Relaxed point defects in AlIn7As8 (F-43m)

Each is one defect in a periodic cell, named by the atoms that it adds and removes. Nearby atoms may have rearranged, and its site needn't be the most stable one. Unless it was free, the lattice is the bulk crystal's, which may come from another functional.

One interstitial Al atom (Al9As64In56, charge +3), relaxed in r2SCAN+rVV10:
129
Lattice="-12.0556 0 12.0556 0 12.0556 12.0556 -12.0556 12.0556 0" pbc="T T T"
In -3.013 3.014 0.004
In -3.016 0.011 3.013
In -6.027 3.014 3.015
In -0.006 3.014 3.011
In -9.009 6.03 3.011
In -6.026 9.007 3.004
In -12.065 9.077 3.014
In -9.077 12.069 3.007
As -4.521 4.523 4.517
As -7.535 7.54 4.536
As -10.548 10.553 4.529
As -13.562 13.564 4.521
In -9.004 3.009 6.024
In -3.018 3.014 6.02
Al -12.046 6.026 6.038
In -6.023 6.022 6.02
In -9.045 9.048 6.038
In -3.006 9.006 6.023
In -15.071 9.077 6.021
Al -6.032 12.039 6.033
In -12.062 12.061 6.022
In -9.073 15.074 6.021
Al -12.056 18.068 6.027
As -7.541 4.542 7.537
As -10.618 7.479 7.466
As -4.54 7.541 7.532
As -13.555 10.554 7.537
As -7.479 10.617 7.473
As -16.646 13.499 7.451
As -10.553 13.557 7.533
As -13.508 16.636 7.461
In -6.027 3.011 8.999
In -3.014 6.031 9.003
In -9.045 6.057 9.04
In -12.046 9.048 9.039
In -6.045 9.048 9.04
In -15.078 12.07 9.006
In -9.044 12.055 9.04
In -12.066 15.074 9.011
In -12.062 3.009 9.082
In -15.074 6.03 9.077
In -3.009 12.069 9.076
In -6.023 15.074 9.071
As -10.548 4.542 10.543
As -13.547 7.54 10.549
As -16.553 10.551 10.545
As -4.535 10.554 10.543
As -19.593 13.594 10.546
As -7.535 13.555 10.549
As -10.551 16.554 10.547
As -13.594 19.593 10.548
As -7.471 7.478 10.614
As -10.611 10.616 10.606
As -13.471 13.468 10.58
As -16.672 16.668 10.566
In -15.07 15.075 11.86
Al -6.04 6.028 12.043
In -9.044 9.048 12.041
In -18.146 11.999 11.994
In -12 18.146 11.995
In -9.084 3.011 12.056
In -12.064 6.022 12.062
In -15.081 9.007 12.057
In -3.017 9.079 12.058
Al -12.052 12.039 12.05
In -6.025 12.062 12.06
In -9.014 15.074 12.059
Al -6.028 18.068 12.058
Al -12.056 24.097 12.057
As -16.645 7.455 13.495
As -10.552 7.542 13.546
As -13.477 10.567 13.474
As -22.687 13.498 13.493
As -10.58 13.469 13.468
As -7.466 16.636 13.504
As -19.574 16.668 13.467
As -16.678 19.563 13.461
As -13.507 22.677 13.503
As -13.566 4.523 13.564
As -19.594 10.551 13.588
As -7.541 10.554 13.551
As -16.528 13.615 13.614
As -4.524 13.565 13.561
As -13.614 16.528 13.612
As -10.552 19.593 13.59
In -15.071 6.032 15.069
In -9.08 6.031 15.07
In -12.063 9.007 15.078
In -6.025 9.079 15.067
In -15.072 11.865 15.067
In -9.009 12.07 15.075
In -18.283 15.074 15.07
Al -15.075 15.076 15.072
In -11.863 15.075 15.065
In -15.072 18.286 15.067
As -10.549 10.551 16.55
As -13.615 13.615 16.522
As -16.53 16.529 16.526
As -19.591 19.593 16.546
As -13.495 7.453 16.645
As -7.453 13.496 16.646
As -22.677 16.636 16.633
As -16.636 22.678 16.633
As -16.664 10.567 16.664
As -19.561 13.467 16.671
As -10.569 16.666 16.669
As -13.466 19.56 16.676
In -11.998 11.999 18.144
In -18.147 18.148 18.144
In -21.101 21.094 18.097
Al -18.083 24.098 18.082
In -15.074 15.075 18.277
As -22.674 19.52 19.52
As -19.531 22.664 19.527
As -13.59 10.55 19.594
As -16.67 13.469 19.56
As -10.55 13.593 19.592
As -19.593 16.553 19.592
As -13.472 16.667 19.571
As -16.55 19.594 19.59
In -21.099 18.104 21.098
In -24.096 21.094 21.096
In -18.103 21.094 21.099
In -21.099 24.097 21.097
As -13.495 13.496 22.689
As -16.635 16.636 22.676
As -19.521 19.518 22.676
As -22.666 22.664 22.666
In -21.097 21.093 24.095

As in place of one In atom (Al8As65In55, charge +2), relaxed in r2SCAN+rVV10:
128
Lattice="-12.0556 0 12.0556 0 12.0556 12.0556 -12.0556 12.0556 0" pbc="T T T"
In -2.996 2.998 0.006
Al -6.024 6.016 0.023
In -9.051 9.051 0.004
In -2.999 0.01 3
In -6.035 3.018 3.019
In -0.003 2.999 3
In -9.038 6.03 3.016
In -3.018 6.039 3.019
In -6.024 9.037 3.017
In -12.051 9.054 3.002
In -9.053 12.057 3.001
As -4.52 4.522 4.519
As -7.531 7.534 4.525
As -10.546 10.55 4.524
As -13.56 13.563 4.529
Al -6.025 0.013 6.028
In -9.036 3.018 6.022
In -3.018 3.018 6.032
Al -12.031 6.018 6.029
In -6.027 6.025 6.028
Al -0.019 6.016 6.028
In -9.039 9.039 6.032
In -3.016 9.036 6.024
Al -6.025 12.023 6.029
In -12.054 12.054 6.028
As -7.535 4.524 7.536
As -10.61 7.471 7.467
As -4.524 7.535 7.533
As -13.584 10.531 7.541
As -7.475 10.606 7.475
As -16.642 13.503 7.467
As -10.527 13.587 7.537
As -13.507 16.638 7.475
In -6.022 3.019 9.036
In -9.036 6.041 9.037
In -3.016 6.029 9.038
In -12.04 9.038 9.034
In -6.034 9.038 9.04
In -9.036 12.046 9.036
In -15.074 12.077 9.038
In -12.071 15.074 9.041
In -9.052 0.009 9.052
In -12.051 3 9.056
In -0.003 9.052 9.051
As -10.544 4.528 10.544
As -13.579 7.541 10.531
As -16.572 10.53 10.527
As -4.524 10.55 10.545
As -19.581 13.564 10.549
As -7.536 13.587 10.527
As -10.524 16.577 10.522
As -7.466 7.469 10.613
As -10.608 10.612 10.608
As -13.493 13.497 10.621
As -16.634 16.638 10.603
As -13.559 19.585 10.55
In -9.054 3 12.049
Al -6.026 6.018 12.033
In -9.034 9.038 12.039
In -3 9.055 12.049
In -15.072 15.075 12.044
In -12.054 6.02 12.055
In -15.077 9.038 12.071
Al -12.055 12.045 12.057
In -18.083 12.054 12.057
In -6.024 12.056 12.054
In -9.041 15.076 12.069
In -12.054 18.078 12.054
Al -12.05 24.098 12.055
As -16.643 7.47 13.5
As -13.504 10.612 13.503
As -22.672 13.495 13.491
As -10.619 13.5 13.493
As -19.532 16.639 13.478
As -7.476 16.638 13.507
As -16.645 19.528 13.47
As -13.499 22.669 13.499
As -13.565 4.527 13.568
As -10.531 7.542 13.58
As -19.586 10.549 13.565
As -7.541 10.534 13.582
As -16.576 13.588 13.586
As -4.528 13.565 13.563
As -13.587 16.579 13.587
As -10.551 19.586 13.56
In -12.074 9.037 15.078
In -15.075 12.047 15.076
In -9.038 12.079 15.073
In -18.154 15.068 15.07
In -12.043 15.077 15.071
In -21.101 18.02 15.064
In -15.066 18.164 15.066
In -18.014 21.104 15.062
As -13.499 7.468 16.646
As -10.528 10.531 16.57
As -16.635 10.604 16.637
As -19.521 13.471 16.645
As -7.466 13.501 16.645
As -13.584 13.588 16.576
As -22.685 16.637 16.634
As -10.603 16.639 16.635
As -19.513 19.517 16.648
As -13.469 19.525 16.647
As -16.635 22.69 16.636
As -16.649 16.655 16.65
In -21.098 15.064 18.014
In -15.063 21.101 18.014
In -12.055 12.055 18.084
As -18.083 18.084 18.084
In -21.1 21.1 18.149
In -15.069 15.068 18.153
As -16.641 13.473 19.524
As -13.478 16.638 19.532
As -19.514 16.651 19.517
As -22.692 19.526 19.519
As -16.649 19.516 19.515
As -19.528 22.688 19.528
As -13.564 10.549 19.586
As -10.548 13.565 19.582
In -15.054 12.057 21.111
In -18.011 15.065 21.1
In -15.064 18.02 21.102
In -21.098 18.159 21.099
In -18.153 21.099 21.102
As -13.488 13.492 22.677
As -16.631 16.637 22.689
As -19.519 19.523 22.696
As -22.662 22.666 22.664

As in place of one Al atom (Al7As65In56, charge +2), relaxed in r2SCAN+rVV10:
128
Lattice="-12.0556 0 12.0556 0 12.0556 12.0556 -12.0556 12.0556 0" pbc="T T T"
Al -6.028 6.018 0.009
In -3.045 3.047 0.055
In -9.008 9.011 0.06
In -3.048 0.061 3.047
In -6.052 3.025 3.03
In -0.059 3.045 3.041
In -9.027 6.011 3.028
In -11.998 9.01 3.049
In -6.002 9.028 3.024
In -9.009 12.006 3.045
As -4.518 4.524 4.517
As -7.529 7.536 4.524
As -10.545 10.553 4.551
As -13.557 13.561 4.553
In -9.024 3.025 6.006
In -3.03 3.025 6.049
Al -12.043 6.018 6.027
In -6.025 6.026 6.027
In -15.064 9.045 6.031
Al -6.025 12.033 6.027
In -9.045 15.066 6.031
Al -12.061 18.071 6.028
In -9.029 9.029 6.05
In -12.054 12.053 6.064
As -7.535 4.524 7.536
As -10.62 7.472 7.469
As -4.522 7.537 7.532
As -13.568 10.548 7.548
As -7.477 10.615 7.478
As -16.644 13.491 7.467
As -10.548 13.569 7.545
As -13.5 16.635 7.475
In -9.01 0.06 9.01
In -12.003 3.047 9.011
In -6.005 3.026 9.026
In -15.066 6.039 9.044
In -3.026 6.011 9.028
In -9.027 6.06 9.03
In -18.084 9.046 9.048
In -12.04 9.048 9.044
In -6.051 9.028 9.031
In -0.057 9.011 9.008
In -9.047 12.048 9.046
In -3.045 12.006 9.007
In -15.064 12.081 9.047
In -6.034 15.066 9.042
In -9.046 18.089 9.046
In -12.073 15.066 9.05
As -10.55 4.554 10.548
As -13.563 7.549 10.547
As -16.564 10.55 10.542
As -4.549 10.553 10.545
As -7.544 13.568 10.547
As -10.544 16.569 10.543
As -7.465 7.47 10.624
As -10.61 10.614 10.611
As -13.489 13.493 10.622
As -19.559 13.562 10.554
As -16.633 16.636 10.611
As -13.558 19.56 10.551
In -9.012 3.048 12
In -9.043 9.047 12.04
In -3.046 9.011 11.996
In -15.06 15.066 12.039
Al -18.078 18.073 12.049
In -12.055 6.064 12.055
In -15.067 9.049 12.068
Al -12.053 12.045 12.056
In -18.047 12.055 12.056
In -6.063 12.053 12.054
In -9.05 15.066 12.07
In -12.054 18.048 12.057
As -12.059 24.106 12.058
As -16.642 7.472 13.487
As -13.5 10.614 13.499
As -22.66 13.506 13.505
As -10.618 13.495 13.49
As -19.53 16.638 13.513
As -7.477 16.635 13.499
As -16.637 19.53 13.502
As -13.511 22.655 13.512
As -13.563 4.554 13.56
As -10.547 7.55 13.563
As -7.547 10.548 13.568
As -19.56 10.552 13.565
As -16.565 13.569 13.563
As -4.553 13.563 13.557
As -13.566 16.568 13.568
As -10.55 19.561 13.562
In -9.046 6.036 15.064
In -15.081 6.06 15.081
In -12.072 9.048 15.066
In -6.031 9.043 15.063
In -15.062 12.049 15.063
In -9.046 12.08 15.065
In -18.08 15.067 15.066
In -12.038 15.066 15.061
In -15.064 18.089 15.065
As -13.486 7.469 16.643
As -10.543 10.549 16.562
As -16.63 10.615 16.633
As -19.522 13.507 16.644
As -7.465 13.489 16.646
As -13.561 13.568 16.566
As -22.654 16.635 16.633
As -16.575 16.581 16.573
As -10.61 16.635 16.635
As -13.502 19.528 16.642
As -19.587 19.59 16.579
As -16.632 22.655 16.632
In -12.054 12.054 18.048
In -15.078 9.027 18.058
In -9.048 9.045 18.079
In -15.066 15.068 18.076
In -18.083 18.081 18.083
Al -18.082 24.1 18.084
As -16.643 13.51 19.52
As -13.515 16.64 19.528
As -22.664 19.529 19.526
As -19.536 22.655 19.534
As -13.563 10.552 19.561
As -10.554 13.563 19.56
As -19.594 16.58 19.591
As -16.582 19.593 19.587
As -13.508 13.508 22.659
As -16.637 16.638 22.652
As -19.527 19.528 22.666
As -22.656 22.658 22.659
